Relaxed structures from a DFT study of the step H2 → H* + H* (H2 dissociates at a bond to H) on bare W(110)

They can include metastable forms, forms that only their symmetry keeps from distorting, and reference structures, such as a clean host or a free molecule. Many lattices were held, and may come from another functional. Learned potentials proposed many of the starting structures, and made any amorphous part.

A slab (2 H and 64 W atoms), relaxed in r2SCAN+rVV10 with the first 32 atoms held:
66
Lattice="10.9511 0 0 -3.6504 10.3248 0 0 0 18" pbc="T T F"
W 0.913 1.291 4.75
W 3.65 1.291 4.75
W 6.388 1.291 4.75
W 9.126 1.291 4.75
W 0 3.872 4.75
W 2.738 3.872 4.75
W 5.475 3.872 4.75
W 8.213 3.872 4.75
W -0.913 6.453 4.75
W 1.825 6.453 4.75
W 4.563 6.453 4.75
W 7.301 6.453 4.75
W -1.825 9.034 4.75
W 0.913 9.034 4.75
W 3.65 9.034 4.75
W 6.388 9.034 4.75
W 0 0 6.985
W 2.738 0 6.985
W 5.476 0 6.985
W 8.213 0 6.985
W -0.913 2.581 6.985
W 1.825 2.581 6.985
W 4.563 2.581 6.985
W 7.301 2.581 6.985
W -1.825 5.162 6.985
W 0.913 5.162 6.985
W 3.65 5.162 6.985
W 6.388 5.162 6.985
W -2.738 7.744 6.985
W 0 7.744 6.985
W 2.738 7.744 6.985
W 5.475 7.744 6.985
W 0.91 1.293 9.216
W 3.65 1.292 9.22
W 6.389 1.29 9.223
W 9.127 1.291 9.219
W -0.001 3.872 9.219
W 2.736 3.873 9.223
W 5.475 3.871 9.22
W 8.215 3.87 9.216
W -0.914 6.454 9.219
W 1.824 6.454 9.219
W 4.56 6.455 9.215
W 7.301 6.454 9.218
W -1.826 9.033 9.218
W 0.915 9.033 9.216
W 3.651 9.033 9.219
W 6.389 9.034 9.219
W 0.009 0.007 11.364
W 2.738 0 11.358
W -0.912 2.581 11.369
W 1.814 2.585 11.386
W 4.563 2.582 11.385
W 7.312 2.578 11.386
W 0.885 5.181 11.363
W 3.643 5.171 11.386
W 6.388 5.162 11.358
W 9.117 5.155 11.364
W -2.738 7.743 11.365
W 2.738 7.744 11.369
W 5.472 7.733 11.363
W 0.003 7.754 11.363
W 1.833 10.316 11.386
W 4.59 10.305 11.363
H 5.847 1.673 12.48
H 3.28 3.491 12.48

A slab (2 H and 64 W atoms), relaxed in rev-vdW-DF2 with the first 32 atoms held:
66
Lattice="10.9511 0 0 -3.6504 10.3248 0 0 0 18" pbc="T T F"
W 0.913 1.291 4.75
W 3.65 1.291 4.75
W 6.388 1.291 4.75
W 9.126 1.291 4.75
W 0 3.872 4.75
W 2.738 3.872 4.75
W 5.475 3.872 4.75
W 8.213 3.872 4.75
W -0.913 6.453 4.75
W 1.825 6.453 4.75
W 4.563 6.453 4.75
W 7.301 6.453 4.75
W -1.825 9.034 4.75
W 0.913 9.034 4.75
W 3.65 9.034 4.75
W 6.388 9.034 4.75
W 0 0 6.985
W 2.738 0 6.985
W 5.476 0 6.985
W 8.213 0 6.985
W -0.913 2.581 6.985
W 1.825 2.581 6.985
W 4.563 2.581 6.985
W 7.301 2.581 6.985
W -1.825 5.162 6.985
W 0.913 5.162 6.985
W 3.65 5.162 6.985
W 6.388 5.162 6.985
W -2.738 7.744 6.985
W 0 7.744 6.985
W 2.738 7.744 6.985
W 5.475 7.744 6.985
W 0.909 1.294 9.225
W 3.65 1.291 9.227
W 6.389 1.291 9.232
W 9.126 1.291 9.228
W -0.001 3.872 9.228
W 2.737 3.872 9.232
W 5.475 3.872 9.227
W 8.216 3.87 9.225
W -0.914 6.454 9.228
W 1.825 6.454 9.228
W 4.56 6.456 9.224
W 7.301 6.454 9.226
W -1.826 9.034 9.226
W 0.915 9.032 9.224
W 3.65 9.034 9.228
W 6.389 9.034 9.228
W 0.009 0.005 11.385
W 2.738 0.001 11.379
W -0.913 2.581 11.392
W 1.813 2.584 11.408
W 4.563 2.581 11.404
W 7.313 2.578 11.408
W 0.886 5.181 11.385
W 3.643 5.173 11.406
W 6.388 5.162 11.379
W 9.117 5.157 11.386
W -2.738 7.744 11.389
W 2.738 7.744 11.392
W 5.473 7.733 11.385
W 0.002 7.754 11.385
W 1.833 10.314 11.406
W 4.589 10.307 11.385
H 5.841 1.677 12.521
H 3.286 3.487 12.521

A slab (2 H and 64 W atoms), relaxed in PBEsol with the first 32 atoms held:
66
Lattice="10.9511 0 0 -3.6504 10.3248 0 0 0 18" pbc="T T F"
W 0.913 1.291 4.75
W 3.65 1.291 4.75
W 6.388 1.291 4.75
W 9.126 1.291 4.75
W 0 3.872 4.75
W 2.738 3.872 4.75
W 5.475 3.872 4.75
W 8.213 3.872 4.75
W -0.913 6.453 4.75
W 1.825 6.453 4.75
W 4.563 6.453 4.75
W 7.301 6.453 4.75
W -1.825 9.034 4.75
W 0.913 9.034 4.75
W 3.65 9.034 4.75
W 6.388 9.034 4.75
W 0 0 6.985
W 2.738 0 6.985
W 5.476 0 6.985
W 8.213 0 6.985
W -0.913 2.581 6.985
W 1.825 2.581 6.985
W 4.563 2.581 6.985
W 7.301 2.581 6.985
W -1.825 5.162 6.985
W 0.913 5.162 6.985
W 3.65 5.162 6.985
W 6.388 5.162 6.985
W -2.738 7.744 6.985
W 0 7.744 6.985
W 2.738 7.744 6.985
W 5.475 7.744 6.985
W 0.91 1.292 9.198
W 3.65 1.29 9.202
W 6.388 1.29 9.205
W 9.127 1.291 9.202
W 0 3.871 9.202
W 2.738 3.872 9.205
W 5.476 3.872 9.202
W 8.217 3.87 9.198
W -0.913 6.454 9.203
W 1.825 6.454 9.202
W 4.56 6.455 9.198
W 7.301 6.454 9.201
W -1.825 9.033 9.201
W 0.916 9.032 9.198
W 3.651 9.034 9.202
W 6.389 9.034 9.203
W 0.008 0.006 11.329
W 2.738 0 11.325
W -0.913 2.581 11.336
W 0.887 5.18 11.331
W 6.388 5.163 11.325
W 9.118 5.156 11.329
W -2.738 7.744 11.333
W 2.738 7.744 11.336
W 5.472 7.734 11.33
W 0.003 7.753 11.33
W 4.588 10.308 11.331
W 1.813 2.584 11.35
W 4.563 2.581 11.351
W 7.313 2.578 11.35
W 3.643 5.173 11.351
W 1.833 10.314 11.351
H 5.85 1.672 12.439
H 3.277 3.492 12.44
